Relaxed structures: amorphous SiO2/HfO2 with an oxide layer of 75% Ce and 25% La

Each slab has the added oxide between SiO2 below and HfO2 above. Learned potentials melted, quenched and relaxed it. DFT then relaxed only its middle, for up to 12 steps.

A slab (Ce6Hf24La2O111Si24), relaxed in r2SCAN:
167
Lattice="10.5 0 0 0 10.5 0 0 0 30" pbc="T T F"
O 0.84 8.941 5.452
O 9.098 7.178 5.695
O 3.725 9.862 5.716
O 5.346 7.885 5.771
O 6.382 10.398 5.906
O 1.665 0.791 6.019
O 8.989 4.465 5.957
O 8.192 1.866 6.112
O 4.191 5.452 6.148
O 2.261 3.598 6.184
O 6.791 5.821 6.172
Si 9.937 8.491 6.231
Si 2.143 9.735 6.157
Si 5.168 9.394 6.339
O 8.937 9.77 6.321
Si 8.383 5.905 6.441
Si 7.77 0.373 6.62
Si 5.375 6.476 6.57
Si 1.586 2.216 6.782
Si 9.028 3.075 6.809
O 0.037 2.566 6.987
Si 2.922 4.879 6.976
O 1.899 6.135 7.215
O 2.336 8.826 7.518
O 10.449 7.977 7.686
Si 1.474 7.513 7.994
O 5.347 9.317 7.968
O 8.534 5.994 8.067
O 7.542 0.557 8.216
O 2.355 1.893 8.168
O 5.153 6.781 8.167
O 8.458 3.424 8.307
O 3.437 4.273 8.406
Si 5.214 8.133 9.082
Si 2.932 2.97 9.221
Si 8.52 4.809 9.177
O 1.698 7.2 9.567
Si 7.996 0.628 9.785
O 9.6 0.21 9.912
O 9.902 4.872 9.989
O 3.902 8.487 9.97
O 1.623 3.38 10.076
O 7.261 5.143 10.098
O 4.048 2.475 10.255
O 6.226 7.611 10.275
O 7.925 2.154 10.419
O 1.541 9.65 10.421
Si 2.424 8.249 10.566
O 7.079 10.237 10.74
Si 0.478 4.105 10.922
Si 10.483 9.836 10.937
Si 6.759 6.312 11.095
O 9.761 8.407 11.189
O 10.137 2.965 11.717
Si 4.141 2.042 11.805
Si 8.565 2.626 11.829
O 4.351 0.427 11.866
O 1.156 5.175 11.904
O 5.71 5.483 12.058
O 7.89 6.86 12.118
O 2.44 7.977 12.172
O 0.266 10.456 12.422
O 5.438 2.763 12.475
O 7.777 3.883 12.473
Si 9.039 7.905 12.566
O 8.385 1.386 12.84
O 2.84 2.181 12.768
Si 6.233 4.162 12.904
La 6.443 10.404 12.881
Ce 2.52 10.241 13.043
O 8.378 9.138 13.402
O 10.149 7.27 13.56
Ce 1.424 6.127 13.715
Ce 9.599 0.413 14.394
O 0.372 3.986 14.392
O 2.924 4.786 14.391
O 6.083 4.375 14.473
O 1.422 0.671 14.611
O 3.931 10.135 14.629
Ce 2.358 2.72 14.956
O 7.305 0.895 15.079
O 3.811 7.571 15.613
Si 10.067 3.617 15.743
O 10.012 2.017 15.937
La 4.595 5.447 15.892
O 4.089 2.796 15.987
O 8.654 4.327 15.951
O 1.014 6.578 16.195
O 8.795 7.534 16.328
O 10.003 10.001 16.361
Ce 6.452 2.127 16.455
Hf 3.842 9.254 16.485
O 0.706 4.009 16.887
Hf 8.008 5.906 16.991
O 6.217 6.901 17.016
O 5.299 0.237 17.101
Hf 10.479 8.214 17.06
O 6.17 4.208 17.282
Si 0.841 5.519 17.442
O 2.046 9.136 17.367
Hf 10.062 0.768 18.044
O 8.41 1.878 18.05
O 9.937 6.017 18.137
O 2.14 5.616 18.356
O 1.259 1.642 18.502
O 4.437 8.763 18.698
O 7.155 9.139 18.812
O 10.257 9.171 18.809
O 6.102 2.11 18.921
O 7.38 5.732 18.934
Hf 5.985 7.427 18.96
Hf 5.57 0.127 19.12
Hf 5.63 4.11 19.222
O 4.672 5.947 19.566
O 3.782 3.53 19.658
O 3.751 0.58 19.791
Ce 2.273 9.205 19.779
O 9.319 0.558 20.04
Hf 2.349 2.09 20.119
Hf 8.069 2.16 20.123
O 9.311 3.733 20.156
Hf 2.784 5.417 20.23
Hf 8.537 9.093 20.326
Hf 8.699 5.597 20.439
O 1.944 7.275 20.628
O 9.517 7.375 20.571
O 6.822 0.362 20.743
O 1.431 0.346 20.797
O 1.556 3.897 20.762
O 6.817 3.886 20.769
O 6.888 7.465 20.771
O 2.789 2.106 22.388
O 8.038 2.117 22.38
O 2.791 5.612 22.387
O 8.041 5.603 22.38
O 2.787 9.108 22.388
O 8.035 9.105 22.379
O 0.264 2.111 22.574
O 5.511 2.111 22.575
O 0.266 5.611 22.579
O 5.514 5.609 22.572
O 0.261 9.11 22.574
O 5.51 9.111 22.575
Hf 1.381 0.36 22.87
Hf 6.627 0.36 22.863
Hf 1.383 3.86 22.87
Hf 6.634 3.86 22.865
Hf 1.382 7.361 22.872
Hf 6.63 7.36 22.862
Hf 4.049 2.108 23.97
Hf 9.296 2.11 23.964
Hf 4.051 5.608 23.968
Hf 9.296 5.607 23.966
Hf 4.045 9.108 23.971
Hf 9.294 9.108 23.963
O 2.754 0.358 24.342
O 8.004 0.361 24.328
O 2.76 3.861 24.34
O 8.007 3.862 24.341
O 2.757 7.361 24.343
O 8.005 7.357 24.332
O 5.197 0.36 24.395
O 10.444 0.359 24.392
O 5.202 3.859 24.393
O 10.448 3.858 24.394
O 5.2 7.358 24.391
O 10.446 7.361 24.395

A slab (Ce6Hf24La2O111Si24), relaxed in r2SCAN:
167
Lattice="10.5 0 0 0 10.5 0 0 0 30" pbc="T T F"
O 9.739 0.756 5.414
O 1.187 9.284 5.544
O 9.006 8.667 5.742
O 8.738 3.546 5.841
O 8.251 6.157 5.825
Si 10.173 9.781 6
O 3.973 8.956 6.143
O 2.245 6.961 6.201
O 6.047 0.08 6.259
Si 9.345 2.083 6.325
O 3.972 4.904 6.35
O 5.645 2.652 6.35
O 6.487 8.022 6.412
Si 2.411 8.58 6.415
Si 8.047 7.609 6.539
Si 8.325 4.835 6.762
Si 5.438 9.182 6.818
O 3.032 2.526 6.868
O 0.265 2.458 6.991
Si 4.377 3.445 6.982
Si 6.451 1.424 7.062
Si 2.793 5.747 7.129
O 8.058 1.578 7.185
Si 1.647 2.975 7.623
O 1.712 4.614 7.601
O 6.914 4.845 7.609
O 10.213 9.863 7.621
O 9.506 5.06 7.875
O 2.159 9.079 7.951
O 8.411 7.379 8.148
O 3.34 6.514 8.441
O 4.755 3.789 8.542
O 0.404 7.352 8.544
O 5.422 9.258 8.461
O 5.941 1.275 8.595
Si 0.667 8.96 8.565
Si 9.608 6.411 8.773
Si 6.05 4.673 8.99
O 1.731 2.239 9.052
O 7.886 9.925 9.197
Si 6.316 10.355 9.324
O 5.464 6.018 9.741
Si 3.87 6.321 9.932
O 0.059 9.515 9.967
O 6.952 3.94 10.091
O 9.553 5.893 10.267
Si 8.984 9.658 10.39
O 3.13 5.024 10.576
Si 1.914 2.195 10.695
O 6.144 0.191 10.919
O 3.411 7.585 10.85
O 8.81 0.484 11.347
O 3.404 2.28 11.347
O 1.104 3.545 11.259
O 8.541 8.386 11.259
O 1.207 0.981 11.566
Si 6.835 3.89 11.712
Si 2.059 4.789 11.766
Si 7.288 0.789 11.927
O 1.402 6.267 12.007
O 7.475 2.417 12.05
O 5.304 3.875 12.186
Ce 9.226 6.599 12.202
Si 2.433 7.597 12.178
O 1.372 8.832 12.212
O 7.675 5.055 12.403
Si 4.044 3.007 12.701
Si 1.453 10.36 12.82
O 2.902 4.203 13.055
La 9.844 2.401 13.192
O 7.169 0.216 13.383
O 10.318 4.661 13.41
O 2.923 10.444 13.439
O 3.301 7.354 13.476
O 0.349 0.289 13.94
O 4.398 2.106 13.963
O 9.793 7.037 14.223
Si 10.274 5.573 14.747
O 8.226 2.314 14.813
Ce 3.76 5.993 15.134
Ce 3.849 0.321 15.296
Hf 7.39 0.357 15.346
O 5.635 4.888 15.284
O 5.572 9.819 15.331
O 1.205 5.67 15.53
O 8.758 9.453 15.469
O 0.293 3.087 15.77
O 9.085 5.142 15.764
O 1.433 8.634 15.946
O 3.343 3.764 15.97
O 4.902 7.285 16.072
Hf 0.033 10.048 16.206
La 7.067 6.475 16.306
O 1.866 0.777 16.526
O 5.985 1.497 16.533
Hf 8.919 3.174 16.496
Hf 5.229 3.415 16.667
O 8.926 1.083 16.829
Hf 1.628 4.019 16.903
O 7.224 4.042 17.195
Ce 1.085 7.214 17.477
O 2.81 5.802 17.607
O 10.121 8.741 17.829
O 4.053 2.069 18.1
O 0.247 5.203 18.077
O 3.754 10.054 18.23
O 5.019 4.541 18.271
O 7.214 10.047 18.275
Hf 5.528 0.71 18.539
Hf 2.244 1.081 18.456
O 0.225 0.483 18.62
O 7.282 6.572 18.579
O 1.561 2.99 18.677
O 9.272 3.002 18.727
Hf 8.639 1.048 18.841
O 6.848 2.037 19.308
Ce 7.167 4.344 19.512
Hf 3.831 5.623 19.454
O 4.59 7.446 19.501
O 1.805 8.071 19.463
Hf 0.258 4.227 19.83
Ce 7.327 8.286 19.872
Hf 0.184 9.289 19.898
Hf 3.608 9.053 19.979
O 9.252 7.857 20.181
O 5.357 10.204 20.336
O 2.051 0.009 20.357
O 9.041 5.065 20.43
O 1.994 5.211 20.361
O 8.962 10.427 20.443
O 5.527 5.26 20.534
O 0.229 3.917 22.071
O 3.754 3.918 22.073
O 7.242 3.915 22.076
O 0.244 9.168 22.069
O 3.764 9.17 22.066
O 7.254 9.167 22.071
O 0.245 1.196 22.262
O 3.75 1.197 22.26
O 7.248 1.197 22.269
O 0.246 6.443 22.269
O 3.752 6.444 22.27
O 7.248 6.446 22.275
Hf 1.998 0.086 22.546
Hf 5.5 0.082 22.55
Hf 8.996 0.082 22.552
Hf 1.997 5.337 22.553
Hf 5.5 5.332 22.562
Hf 8.994 5.331 22.56
Hf 0.241 2.669 23.654
Hf 3.746 2.668 23.655
Hf 7.244 2.669 23.662
Hf 0.25 7.92 23.655
Hf 3.755 7.923 23.654
Hf 7.253 7.922 23.661
O 1.989 3.967 24.021
O 5.494 3.965 24.039
O 8.988 3.966 24.037
O 2.005 9.22 24.018
O 5.505 9.219 24.029
O 9.001 9.218 24.032
O 1.995 1.528 24.072
O 5.492 1.522 24.077
O 8.997 1.522 24.079
O 2.001 6.781 24.078
O 5.499 6.777 24.086
O 9.003 6.775 24.083

A slab (Ce6Hf24La2O111Si24), relaxed in r2SCAN:
167
Lattice="10.5 0 0 0 10.5 0 0 0 29" pbc="T T F"
O 8.508 2.124 5.218
O 8 7.351 5.228
O 0.157 7.94 5.185
O 2.84 7.321 5.268
O 0.565 1.267 5.372
O 5.411 6.386 5.433
O 2.162 9.77 5.382
O 5.884 2.443 5.457
O 3.276 1.653 5.588
O 7.429 4.682 5.586
O 9.048 9.944 5.583
Si 1.643 8.293 5.765
Si 9.2 8.319 5.834
Si 9.534 1 5.85
Si 7.337 3.072 5.891
Si 6.974 6.236 5.904
Si 1.981 0.748 5.997
Si 3.934 6.487 6.127
Si 4.66 1.943 6.407
O 3.195 5.057 6.352
O 4.979 0.571 7.222
O 9.196 7.953 7.437
O 1.437 8.235 7.362
O 9.583 1.3 7.454
O 7.467 2.858 7.499
O 4.41 3.12 7.496
O 7.012 6.582 7.505
O 1.915 0.639 7.643
Si 3.121 4.091 7.64
O 4.149 7.168 7.568
O 1.792 3.168 7.772
O 7.395 0.229 8.069
Si 8.22 1.629 8.257
Si 5.835 0.018 8.475
Si 8.152 7.243 8.465
Si 1.863 1.843 8.734
O 5.401 9.046 8.813
Si 1.511 8.194 8.93
O 2.931 4.983 8.998
O 8.73 5.728 9.147
Si 4.456 7.752 9.05
O 8.75 2.75 9.457
O 0.958 6.783 9.46
O 5.675 1.169 9.598
O 7.792 8.236 9.648
O 2.999 8.366 9.59
O 0.573 9.275 9.621
O 3.143 1.894 9.691
O 0.653 1.413 9.761
Si 9.257 4.3 9.845
O 0.418 4.34 9.864
Si 1.655 5.395 9.956
O 5.061 6.795 10.155
Si 0.094 0.065 10.46
Si 4.556 1.939 10.48
O 8.952 10.471 10.521
O 4.945 3.423 10.864
Si 7.994 9.187 10.954
O 8.905 4.365 11.439
O 2.335 5.78 11.375
O 6.577 9.803 11.429
O 4.46 1.001 11.801
La 4.891 5.351 11.88
O 0.62 10.298 11.963
O 8.686 8.271 12.085
Ce 1.913 7.966 12.318
Si 5.409 10.363 12.432
O 4.319 9.12 12.66
Si 8.552 4.039 12.957
O 6.983 4.42 13.199
O 0.514 6.798 13.315
O 3.541 6.891 13.44
O 8.661 2.561 13.636
O 6.163 7.471 13.617
O 6.018 0.314 13.833
Si 4.661 7.995 13.835
Ce 10.255 0.639 13.918
O 1.599 1.74 13.91
O 9.404 5.063 13.945
Ce 8.457 7.514 14.096
O 1.528 9.171 14.117
Si 0.388 5.619 14.471
O 8.79 9.592 14.52
O 4.691 3.366 14.603
O 1.53 4.524 14.595
Hf 6.639 3.182 14.866
Ce 2.75 2.823 15.237
O 4.367 8.656 15.285
O 0.096 6.455 15.813
La 6.488 9.823 15.84
O 0.48 0.644 15.983
O 7.512 7.568 15.999
Ce 2.342 9.647 15.972
O 7.194 1.63 16.056
O 7.09 4.623 16.056
O 3.725 0.902 16.19
Hf 6.968 6.129 17.35
O 5.096 5.269 17.67
O 2.246 8.068 17.712
O 9.876 8.451 17.662
O 2.217 2.734 17.751
O 2.069 5.485 17.79
O 5.404 2.684 17.943
O 8.983 2.956 17.92
O 8.92 5.823 17.942
Hf 0.268 6.655 17.872
O 5.461 7.791 17.87
O 2.088 0.139 17.976
Ce 0.173 1.392 18.097
Hf 7.272 1.773 18.064
O 5.859 0.142 18.155
Hf 3.858 1.339 18.279
Hf 3.71 6.574 18.27
O 8.572 0.286 18.408
Hf 1.981 4.068 19.373
Hf 5.39 4.077 19.428
Hf 8.931 4.302 19.418
O 7.055 5.24 19.35
Hf 5.492 9.07 19.417
Hf 9.225 9.123 19.374
O 0.259 5.192 19.479
Hf 2.022 9.249 19.476
O 0.32 10.398 19.72
O 3.828 10.354 19.665
O 3.696 5.219 19.787
O 7.353 8.319 19.83
O 0.374 2.701 19.867
O 3.724 2.651 19.898
O 7.233 2.731 19.897
O 0.415 7.824 19.879
O 3.768 7.869 19.897
O 2.049 3.849 21.558
O 5.546 3.856 21.556
O 9.048 3.85 21.554
O 2.05 9.098 21.558
O 5.547 9.105 21.554
O 9.044 9.101 21.555
O 5.547 1.328 21.748
O 9.047 6.573 21.745
O 2.047 1.321 21.75
O 9.048 1.323 21.75
O 2.047 6.57 21.752
O 5.547 6.578 21.755
Hf 0.298 2.437 22.04
Hf 3.796 2.441 22.04
Hf 7.298 2.442 22.037
Hf 0.298 7.687 22.037
Hf 3.796 7.69 22.042
Hf 7.298 7.692 22.038
Hf 2.046 5.101 23.143
Hf 5.546 5.104 23.143
Hf 9.047 5.103 23.137
Hf 2.047 10.351 23.142
Hf 5.547 10.355 23.138
Hf 9.046 10.352 23.14
O 0.297 3.807 23.511
O 3.798 3.809 23.514
O 7.297 3.809 23.511
O 0.295 9.057 23.508
O 3.798 9.059 23.515
O 7.297 9.06 23.513
O 0.297 0.999 23.569
O 3.796 1 23.566
O 7.296 1.002 23.563
O 0.294 6.25 23.566
O 3.795 6.25 23.57
O 7.3 6.252 23.565

A slab (Ce6Hf24La2O111Si24), relaxed in r2SCAN:
167
Lattice="10.5 0 0 0 10.5 0 0 0 30" pbc="T T F"
O 2.934 7.616 5.289
O 2.021 5.082 5.442
O 2.283 10.496 5.657
O 10.009 3.853 5.808
O 4.697 5.555 5.847
Si 3.159 6.142 5.973
O 1.854 2.555 6.062
O 7.084 4.106 6.063
Si 1.091 3.98 6.241
Si 2.674 8.983 6.171
O 6.705 0.15 6.421
Si 2.622 1.268 6.641
O 4.266 1.364 6.628
O 9.384 10.019 6.617
Si 8.585 3.684 6.654
Si 6.032 5.204 6.737
O 4.204 9.258 6.748
Si 5.177 0.056 7.028
O 8.49 2.088 6.998
O 6.965 6.523 6.99
O 1.292 8.655 7.002
Si 8.154 0.487 7.149
O 9.471 7.399 7.221
Si 10.236 8.835 7.413
O 2.877 6.383 7.56
O 1.141 4.42 7.807
O 8.774 4.814 7.834
Si 8.352 6.4 7.853
O 2.164 1.002 8.2
O 5.543 4.683 8.211
Si 2.068 5.465 8.623
O 5.476 10.496 8.59
O 8.065 0.122 8.727
O 10.206 9.215 8.994
O 7.986 6.85 9.358
O 3.251 4.656 9.468
O 6.425 2.075 9.631
Si 4.862 4.969 9.626
O 1.137 6.327 9.649
Si 2.323 1.165 9.789
Si 9.089 10.071 9.834
Si 5.342 0.9 9.922
O 3.86 1.64 10.068
O 1.034 2.14 10.089
O 4.922 6.488 10.131
O 8.682 3.152 10.312
O 2.259 10.186 10.495
Si 7.077 3.028 10.747
O 5.867 4.229 10.735
O 9.557 0.757 10.837
Si 10.05 2.318 10.799
Si 8.155 7.473 10.836
O 8.333 9.078 10.839
O 5.759 0.112 11.248
Si 0.681 6.664 11.19
O 9.568 6.857 11.377
O 4.133 8.382 11.509
Si 5.152 7.088 11.63
Si 2.689 9.089 11.602
O 6.804 7.293 11.723
O 1.464 8.008 11.711
O 10.426 3.076 12.149
O 1.116 5.466 12.14
O 6.953 2.543 12.277
O 2.588 3.318 12.418
Si 1.166 3.963 12.747
O 4.75 6.169 12.883
O 2.675 9.851 13.059
Ce 6.832 0.41 13.151
Ce 4.624 3.695 13.187
O 4.476 1.454 13.514
Si 3.806 0.095 14.032
O 8.239 9.706 14.15
O 5.103 9.607 14.196
O 0.662 4.078 14.293
O 9.914 1.542 14.565
O 3.451 4.533 14.602
O 10.156 7.47 14.811
O 6.077 4.334 14.89
Ce 1.255 8.588 14.907
Si 10.214 3.006 15.155
O 6.941 1.124 15.276
O 2.998 0.116 15.421
O 8.82 3.816 15.355
Ce 4.556 6.173 15.444
La 8.318 6.187 15.429
O 2.278 6.862 15.575
O 6.337 7.473 15.591
Hf 8.972 0.178 15.769
O 0.35 9.995 16.222
Hf 6.97 3.103 16.378
Ce 5.807 9.477 16.386
O 0.719 2.93 16.454
Ce 1.39 5.181 16.871
O 8.619 1.711 17.049
O 4.202 8.256 16.985
O 5.213 2.467 17.095
O 3.668 5.095 17.121
O 7.282 5.067 17.19
O 7.964 9.357 17.225
La 2.181 1.179 17.288
O 9.897 5.802 17.467
O 4.488 0.139 18.061
O 7.251 3.106 18.621
O 2.124 3.666 18.661
O 2.051 6.581 18.672
Hf 8.441 4.998 18.827
O 9.874 0.082 18.936
Hf 3.721 8.793 18.906
Hf 5.491 1.813 18.974
Hf 8.75 1.794 19.049
O 9.883 3.486 19.022
O 2.051 10.01 18.973
Hf 3.782 5.079 19.097
Hf 8.699 8.891 19.138
O 4.824 6.772 19.163
O 7.853 6.998 19.206
O 7.082 0.687 19.583
O 5.037 3.69 19.837
O 5.442 9.119 19.902
O 10.468 8.414 20.087
Hf 0.987 3.522 20.35
Hf 0.755 0.007 20.529
Hf 1.186 6.867 20.454
Hf 6.23 7.331 20.51
O 1.94 1.69 20.689
O 2.542 5.084 20.725
O 4.674 1.258 20.791
O 7.743 4.612 20.816
O 10.386 5.31 20.775
O 2.956 8.194 20.774
O 9.863 1.681 20.89
O 7.779 9.052 20.884
Hf 6.093 10.426 21.531
Hf 6.064 3.793 21.673
O 5.158 5.747 21.666
O 7 2.03 21.968
O 7.563 6.864 22.09
O 5.533 8.383 22.27
O 2.006 10.192 22.268
O 1.641 3.548 22.394
O 1.86 6.808 22.408
O 10.017 10.167 22.392
Hf 3.218 1.556 22.53
Hf 8.856 5.235 22.648
O 9.903 7.026 22.646
Hf 8.823 1.413 22.683
O 4.266 3.374 22.683
Hf 3.16 5.168 22.708
Hf 3.449 8.592 22.717
O 9.512 3.331 22.887
O 4.444 0.016 22.955
Hf 8.519 8.535 23.053
O 7.516 10.329 23.051
O 6.947 4.748 23.428
Hf 6.074 6.612 23.507
O 4.079 6.759 23.768
Hf 0.825 10.265 23.981
Hf 0.649 3.38 24.088
Hf 0.763 6.918 24.107
O 2.037 1.597 24.193
O 2.118 8.644 24.347
O 10.033 1.415 24.375
O 2.029 5.023 24.416
O 10.053 5.206 24.428
O 7.349 7.739 24.458
O 10.091 8.676 24.532

A slab (Ce6Hf24La2O111Si24), relaxed in r2SCAN:
167
Lattice="10.5 0 0 0 10.5 0 0 0 30" pbc="T T F"
O 0.076 7.246 5.383
O 2.615 6.814 5.559
O 7.717 6.801 5.912
O 5.443 2.107 6.05
O 3.907 4.44 5.964
O 1.752 9.341 6.025
O 6.523 4.466 6.101
Si 1.427 7.761 6.135
O 3.986 0.092 6.209
O 5.176 6.732 6.201
Si 9.23 7.217 6.312
Si 3.738 6.014 6.392
O 6.92 10.473 6.395
Si 5.208 3.607 6.527
O 9.103 8.836 6.498
Si 5.449 0.635 6.729
Si 6.545 5.991 6.668
Si 2.524 10.424 6.957
O 1.488 1.186 7.183
Si 8.323 10.082 7.166
O 9.348 0.839 7.368
O 10.342 3.313 7.397
O 9.539 5.99 7.357
O 1.266 7.563 7.752
Si 0.108 1.765 7.877
O 3.376 6.123 7.977
O 5.057 3.62 8.143
Si 10.142 4.735 8.177
O 5.37 0.556 8.349
O 6.45 5.825 8.319
O 2.964 9.984 8.476
O 7.96 9.428 8.592
Si 2.001 6.512 8.748
O 1.083 5.178 8.788
Si 5.653 4.68 9.206
Si 4.172 0.146 9.354
O 9.078 4.553 9.387
O 0.202 1.76 9.483
O 4.81 9.029 9.869
O 4.941 5.966 10.093
Si 8.102 8.896 10.117
O 1.779 7.266 10.175
O 7.093 7.596 10.162
O 6.241 3.676 10.338
O 9.725 8.531 10.312
Si 5.455 7.561 10.387
O 4.058 0.915 10.745
Si 9.398 4.859 10.945
Si 0.476 2.275 10.986
Si 0.379 7.612 11.012
O 2.051 2.356 11.232
O 7.577 9.924 11.221
O 10.139 6.211 11.271
O 10.448 3.728 11.371
Si 6.934 3.617 11.811
O 8.053 4.785 11.811
O 10.216 1.307 12.031
Si 3.082 1.406 12.017
O 7.603 2.141 12.044
O 5.2 7.695 11.985
O 0.86 8.075 12.479
Ce 5.915 9.861 12.702
O 2.401 0.204 12.798
Si 8.894 1.672 12.972
O 4.046 2.258 12.988
O 5.947 4.055 13.007
O 3.518 4.918 13.153
Si 4.449 3.705 13.649
O 8.918 0.268 13.755
O 7.131 8.411 13.848
O 9.104 2.986 13.891
Ce 0.605 9.796 13.886
Ce 5.647 6.717 13.97
La 1.753 6.075 14.115
O 6.323 0.46 14.304
O 4.569 8.724 14.318
O 9.941 5.623 14.539
O 0.944 3.576 14.864
Si 9.876 4.035 14.886
O 4.589 3.678 15.247
O 1.637 8.298 15.205
O 3.789 6.452 15.414
Hf 7.738 9.928 15.389
O 0.968 0.469 15.623
O 6.389 6.004 15.703
O 9.537 8.9 15.663
O 3.964 0.894 16.095
Ce 3.644 8.617 16.162
Ce 2.124 2.27 16.276
O 9.019 4.027 16.272
O 8.31 1.031 16.371
La 8.685 6.686 16.646
O 6.855 8.683 16.697
O 2.689 4.313 16.91
Hf 4.657 5.127 16.884
Hf 7.713 2.729 17.148
Hf 0.318 9.532 17.24
Si 4.696 0.915 17.529
O 6.384 4.273 17.61
O 2.273 9.458 17.738
O 6.115 1.566 17.851
O 4.393 6.932 17.94
O 0.872 2.685 18.02
O 4.752 9.838 17.976
O 0.314 5.66 18.354
O 10.054 8.072 18.353
O 10.431 0.379 18.48
O 3.552 1.597 18.507
O 7.402 6.765 18.596
Hf 6.307 8.464 18.658
Hf 1.747 4.356 18.76
O 8.303 2.791 19.001
O 3.808 4.567 19.101
O 7.276 9.942 19.325
Hf 3.269 9.727 19.607
Ce 7.195 4.893 19.765
Hf 0.334 1.594 19.948
Hf 0.22 6.933 19.912
O 2.145 8.091 19.916
Hf 7.119 1.297 20.016
Hf 3.74 6.628 19.987
O 4.76 8.418 20.057
Hf 3.97 2.595 20.288
O 1.903 3.03 20.305
O 5.892 3.12 20.263
O 1.911 0.419 20.541
O 5.071 0.699 20.503
O 1.865 5.709 20.476
O 9.123 5.745 20.54
O 5.474 5.828 20.621
O 9.018 0.903 20.651
O 0.188 1.805 22.208
O 3.679 1.805 22.207
O 7.185 1.8 22.205
O 7.184 7.047 22.187
O 0.191 7.052 22.189
O 3.674 7.053 22.19
O 0.186 4.523 22.401
O 3.686 4.524 22.401
O 7.186 4.518 22.391
O 0.189 9.777 22.391
O 3.684 9.777 22.391
O 7.186 9.773 22.384
Hf 1.936 0.396 22.688
Hf 5.436 0.391 22.683
Hf 8.938 0.39 22.684
Hf 1.936 5.64 22.679
Hf 5.437 5.635 22.674
Hf 8.936 5.634 22.674
Hf 0.186 3.053 23.795
Hf 3.686 3.054 23.794
Hf 7.186 3.051 23.791
Hf 0.188 8.3 23.775
Hf 3.684 8.302 23.776
Hf 7.186 8.299 23.77
O 5.434 7.006 24.141
O 8.937 7.003 24.142
O 1.935 1.758 24.17
O 5.436 1.755 24.161
O 8.936 1.753 24.163
O 1.936 4.202 24.214
O 5.439 4.2 24.213
O 8.932 4.198 24.212
O 1.935 7.008 24.154
O 5.438 9.446 24.202
O 8.935 9.443 24.2
O 1.936 9.45 24.207
